Relaxed structures: Pnma SrY2O4(001) on Pm-3m KZnF3(110)

2 cells of SrY2O4(001) on 3 of KZnF3(110), with [010] along [1-11]; the film is strained by +2.6% and −1.5% in the plane and −0.7% along its normal. The learned potential PET-MAD placed the film on the substrate, for up to three pairs of terminations. DFT then relaxed up to 6 Å on each side of the interface, with the rest of the substrate held and the rest of the film rigid, and the same atoms of each slab alone.

The interface (63 F, 21 K, 64 O, 16 Sr, 32 Y and 21 Zn atoms), relaxed in r2SCAN+rVV10:
217
Lattice="4.0344 5.7055 0 -8.0688 5.7055 0 0 0 56" pbc="T T F"
F -6.051 4.292 6.636
F -2.017 4.292 6.636
F 2.018 4.292 6.636
K -4.035 5.515 7.713
K -0.001 5.515 7.713
K -4.035 11.221 7.713
F -0.003 2.564 7.794
F -4.037 8.27 7.794
F -0.003 8.27 7.794
Zn -2.019 2.871 7.852
Zn 2.015 2.871 7.852
Zn -2.019 8.576 7.852
F -6.052 6.984 9.046
F -2.017 6.984 9.046
F 2.017 6.984 9.046
F -2.02 4.135 9.395
F 2.014 4.135 9.395
F -2.02 9.84 9.395
F 0 0.022 10.642
Zn -6.052 5.703 10.637
F -4.034 5.727 10.642
Zn -2.018 5.703 10.637
F 0 5.727 10.642
Zn 2.017 5.703 10.637
K 0 2.811 10.668
K -4.035 8.517 10.668
K 0 8.517 10.668
F -2.017 1.426 12.073
F -6.052 4.279 12.073
F -2.017 4.279 12.073
F 2.017 4.279 12.073
F -6.052 7.132 12.073
F -2.017 7.132 12.073
K 0 0 13.499
F -4.034 2.853 13.499
Zn -2.017 2.853 13.499
F 0 2.853 13.499
Zn 2.017 2.853 13.499
K -4.034 5.705 13.499
K 0 5.706 13.499
F -4.034 8.558 13.499
Zn -2.017 8.558 13.499
F -2.017 1.426 14.925
F -6.052 4.279 14.925
F -2.017 4.279 14.925
F 2.017 4.279 14.925
F -6.052 7.132 14.925
F -2.017 7.132 14.925
F 0 0 16.352
K -4.034 2.853 16.352
K 0 2.853 16.352
Zn -6.052 5.705 16.352
F -4.034 5.705 16.352
Zn -2.017 5.706 16.352
F 0 5.706 16.352
Zn 2.017 5.706 16.352
K -4.034 8.558 16.352
F -2.017 1.426 17.778
F -6.052 4.279 17.778
F -2.017 4.279 17.778
F 2.017 4.279 17.778
F -6.052 7.132 17.778
F -2.017 7.132 17.778
K 0 0 19.205
F -4.034 2.853 19.205
Zn -2.017 2.853 19.205
F 0 2.853 19.205
Zn 2.017 2.853 19.205
K -4.034 5.705 19.205
K 0 5.706 19.205
F -4.034 8.558 19.205
Zn -2.017 8.558 19.205
F -2.017 1.426 20.631
F -6.052 4.279 20.631
F -2.017 4.279 20.631
F 2.017 4.279 20.631
F -6.052 7.132 20.631
F -2.017 7.132 20.631
K 0.016 2.83 22.015
Zn -2.015 5.72 22.047
Zn 2.008 5.696 22.043
F 4.026 5.707 21.971
F 0 5.75 21.987
K -4.059 2.886 22.052
Zn -6.048 5.699 22.08
F -4.028 5.727 22.071
K -4.026 8.56 22.051
F -1.914 4.226 23.384
F 1.939 4.175 23.41
F -2.011 1.456 23.475
F -6.081 4.319 23.531
F -6.09 7.13 23.544
F -1.988 7.077 23.584
K 0.05 5.809 24.645
K -4.088 11.326 24.584
F -3.931 8.584 24.721
F -4.146 3.133 24.763
K -4.049 5.76 24.843
Zn -2.054 2.976 24.902
Zn -5.949 8.517 25.033
Zn -2.016 8.447 25.136
F -0.087 2.532 25.305
F 1.829 4.628 26.008
F -1.644 4.596 26.052
F 1.276 7.429 26.238
O -5.615 7.703 26.761
O -3.487 10.651 26.925
O -2.082 7.641 26.962
O -4.176 4.685 27.504
Sr 0.481 3.44 27.63
Sr 2.638 6.197 27.728
Y -3.922 8.77 27.876
Y -5.933 5.88 28.008
Y -0.05 8.263 27.977
Y -2.22 5.461 28.07
O -1.888 3.131 28.421
O 0.046 5.911 28.351
O 2.53 4.166 29.149
O 0.525 1.358 29.198
O -4.363 7.045 29.454
O -2.465 9.812 29.529
O -0.013 8.145 30.197
O -2.042 5.324 30.274
Y -1.773 2.983 30.622
Y 0.213 5.844 30.606
Y -6.055 8.155 30.645
Y -4.033 10.984 30.685
Sr -4.462 4.876 31.045
Sr -2.461 7.761 31.072
O 0.284 3.669 31.396
O 2.287 6.514 31.379
O -6.542 6.356 31.86
O -4.566 9.222 31.89
O -2.531 3.511 32.668
O -0.514 6.364 32.668
O -3.753 6.523 33.135
O -1.736 9.376 33.135
Sr -0.428 2.026 33.454
Sr 1.589 4.879 33.454
Y -2.033 5.302 33.888
Y -5.813 5.833 33.916
Y -0.016 8.155 33.888
Y -3.796 8.685 33.916
O -6.053 8.149 34.284
O -4.036 11.001 34.284
O -0.396 4.138 35.024
O 1.621 6.991 35.024
O -3.492 4.203 35.41
O -1.475 7.056 35.41
O -5.905 5.899 36.15
O -3.888 8.752 36.15
Y -1.856 3.038 36.548
Y 0.161 5.891 36.548
Y -6.146 8.214 36.518
Y -4.128 11.066 36.518
Sr -3.461 6.316 36.98
Sr -1.443 9.169 36.98
O -0.136 1.818 37.303
O 1.881 4.671 37.303
O -1.362 4.833 37.765
O 0.655 7.686 37.765
O -5.395 7.685 38.574
O -3.378 10.538 38.574
O -4.172 4.671 39.037
O -2.154 7.523 39.037
Sr 0.574 3.466 39.359
Sr 2.591 6.319 39.359
Y -2.112 5.359 39.821
Y -5.891 5.89 39.791
Y -0.095 8.212 39.821
Y -3.874 8.743 39.791
O -1.872 3.046 40.189
O 0.145 5.899 40.189
O 0.541 1.351 40.93
O 2.558 4.204 40.93
O -4.43 6.992 41.315
O -2.412 9.845 41.315
O -2.019 5.295 42.056
O -0.002 8.147 42.056
Y -1.78 2.98 42.424
Y 0.238 5.833 42.424
Y -6.068 8.155 42.452
Y -4.05 11.008 42.452
Sr -4.463 4.878 42.886
Sr -2.446 7.731 42.886
O 0.282 3.669 43.207
O 2.299 6.522 43.207
O -6.563 6.361 43.67
O -4.546 9.214 43.67
O -2.531 3.511 44.478
O -0.514 6.364 44.478
O -3.788 6.538 44.91
O -1.771 9.391 44.91
Sr -0.484 2.069 45.313
Sr 1.533 4.922 45.313
Y -2.039 5.303 45.674
Y -5.807 5.825 45.729
Y -0.022 8.156 45.674
Y -3.79 8.678 45.729
O -6.055 8.143 46.078
O -4.038 10.996 46.078
O -0.435 4.17 46.79
O 1.582 7.023 46.79
O -3.647 4.301 47.101
O -1.63 7.154 47.101
O -5.976 5.948 48.123
O -3.958 8.801 48.123
Y 1.718 2.648 48.206
Y 3.735 5.501 48.206
Y -1.972 3.119 48.463
Y 0.045 5.971 48.463
Sr -3.494 6.332 48.594
Sr -1.477 9.185 48.594
O -0.196 1.862 48.799
O 1.821 4.714 48.799
O -1.707 5.071 49.365
O 0.31 7.924 49.365

The strained slab of Pnma SrY2O4(001) alone (64 O, 16 Sr and 32 Y atoms), relaxed in r2SCAN+rVV10:
112
Lattice="4.0344 5.7055 0 -8.0688 5.7055 0 0 0 35.84" pbc="T T F"
O -5.725 7.92 6.742
O -3.707 10.772 6.742
O -4.23 4.722 7.298
O -2.213 7.575 7.298
Sr 0.563 3.473 7.511
Sr 2.58 6.326 7.511
Y -6 5.974 7.657
Y -3.982 8.827 7.657
Y -2.303 5.5 7.864
Y -0.286 8.352 7.864
O -1.936 3.1 7.957
O 0.081 5.953 7.957
O 0.402 1.447 8.989
O 2.42 4.3 8.989
O -4.48 7.039 9.315
O -2.463 9.892 9.315
O -2.028 5.304 9.992
O -0.011 8.157 9.992
Y -1.782 2.991 10.35
Y 0.235 5.843 10.35
Y -6.075 8.167 10.434
Y -4.058 11.02 10.434
Sr -4.516 4.926 10.79
Sr -2.499 7.778 10.79
O 0.238 3.702 11.146
O 2.255 6.554 11.146
O -6.6 6.399 11.643
O -4.583 9.252 11.643
O -2.533 3.518 12.405
O -0.516 6.371 12.405
O -3.755 6.53 12.873
O -1.738 9.383 12.873
Sr -0.431 2.033 13.192
Sr 1.587 4.886 13.192
Y -2.035 5.31 13.625
Y -0.018 8.163 13.625
Y -5.815 5.84 13.653
Y -3.798 8.693 13.653
O -6.055 8.156 14.022
O -4.038 11.009 14.022
O -0.398 4.145 14.761
O 1.619 6.998 14.761
O -3.494 4.21 15.148
O -1.477 7.063 15.148
O -5.907 5.907 15.887
O -3.89 8.759 15.887
Y -1.858 3.045 16.286
Y 0.159 5.898 16.286
Y -6.148 8.221 16.256
Y -4.13 11.074 16.256
Sr -3.463 6.323 16.718
Sr -1.445 9.176 16.718
O -0.139 1.826 17.041
O 1.879 4.678 17.041
O -1.364 4.841 17.502
O 0.653 7.694 17.502
O -5.398 7.693 18.311
O -3.38 10.546 18.311
O -4.174 4.678 18.774
O -2.156 7.531 18.774
Sr 0.572 3.473 19.097
Sr 2.589 6.326 19.097
Y -5.893 5.898 19.529
Y -3.876 8.751 19.529
Y -2.114 5.366 19.559
Y -0.097 8.219 19.559
O -1.874 3.053 19.926
O 0.143 5.906 19.926
O 0.539 1.359 20.667
O 2.556 4.211 20.667
O -4.432 7 21.053
O -2.415 9.852 21.053
O -2.021 5.302 21.794
O -0.004 8.155 21.794
Y -1.782 2.987 22.162
Y 0.236 5.84 22.162
Y -6.07 8.162 22.19
Y -4.052 11.015 22.19
Sr -4.465 4.885 22.624
Sr -2.448 7.738 22.624
O 0.279 3.677 22.944
O 2.297 6.53 22.944
O -6.565 6.369 23.408
O -4.548 9.222 23.408
O -2.533 3.518 24.215
O -0.516 6.371 24.215
O -3.79 6.546 24.648
O -1.773 9.399 24.648
Sr -0.486 2.076 25.051
Sr 1.531 4.929 25.051
Y -2.041 5.31 25.412
Y -0.024 8.163 25.412
Y -5.809 5.833 25.467
Y -3.792 8.685 25.467
O -6.057 8.15 25.816
O -4.04 11.003 25.816
O -0.438 4.178 26.527
O 1.58 7.031 26.527
O -3.649 4.309 26.839
O -1.632 7.161 26.839
Y 1.716 2.655 27.943
Y 3.733 5.508 27.943
O -5.978 5.955 27.86
O -3.961 8.808 27.86
Y -1.974 3.126 28.2
Y 0.043 5.979 28.2
Sr -3.496 6.34 28.332
Sr -1.479 9.192 28.332
O -0.198 1.869 28.537
O 1.819 4.722 28.537
O -1.709 5.078 29.103
O 0.308 7.931 29.103
